HfNi6Ge6 (P6/mmm)

The starting structure is a guess, made by putting other elements into another crystal's structure, and relaxing or resizing it with learned potentials.

We optimised the atoms and lattice with plane-wave r2SCAN in our DFT code, keeping the symmetry. We then ran the hybrid HSE06 (our DFT code) on the result. For comparison we relaxed it with PBEsol (our DFT code) and the machine-learned potential PET-OMat-S.

Computing times, on virtual CPUs of a shared AMD EPYC server
Method | k-points | One run
r2SCAN (our DFT code) | 7×7×4 | 70 s on 1 CPU
r2SCAN (VASP) | 7×7×4 | not given
PBEsol (our DFT code) | 7×7×4 | 45 s on 1 CPU
r2SCAN (our DFT code, second run) | 7×7×4 | 40 s on 1 CPU
HSE06 (our DFT code) | 7×7×4 | 51 s on 8 CPUs
PET-OMat-S | n/a | under 1 s on 1 CPU
One run is the wall time to compute the 13-atom cell from scratch, at fixed geometry with those k-points, plus any analysis of its bands, orbitals and charges, which differs between methods.

The properties listed below are for a state with no moment on Ni. HSE06 tends to make a metal's bands too wide and its moments too large, so a GGA is often nearer to measurement. The density of states is a broadened average over interpolated bands, and can be 20% or more from the value at the Fermi level itself.

Hexagonal, P6/mmm (No. 191), with a = 5.068 Å, c = 7.721 Å
Ni 6i (0, 1/2, 0.250)
Ge 2c (1/3, 2/3, 0), 2d (1/3, 2/3, 1/2), 2e (0, 0, 0.340)
Hf 1a (0, 0, 0)

At 0 K, PBEsol finds it unstable, with imaginary vibration at the zone centre (down to 56i cm⁻¹).

Property | r2SCAN | HSE06 | PBEsol | PET-OMat-S
Formation energy (eV/atom) | −0.303 | n/a | −0.420 | −0.334
Volume per atom (Å³) | 13.21 | n/a | 13.07 | 13.56
Bulk modulus (GPa) | n/a | n/a | 172 | 145
Density of states within 0.4 eV of E_F (states/eV per atom) | 0.55 | 0.39 | 0.58 | n/a
Shear modulus (GPa) | n/a | n/a | 72 | 58
Debye temperature from elasticity (K) | n/a | n/a | 390 | 353
Highest phonon at Γ (cm⁻¹) | n/a | n/a | 347 | 329

It has no band gap in r2SCAN. It has none in HSE06 either.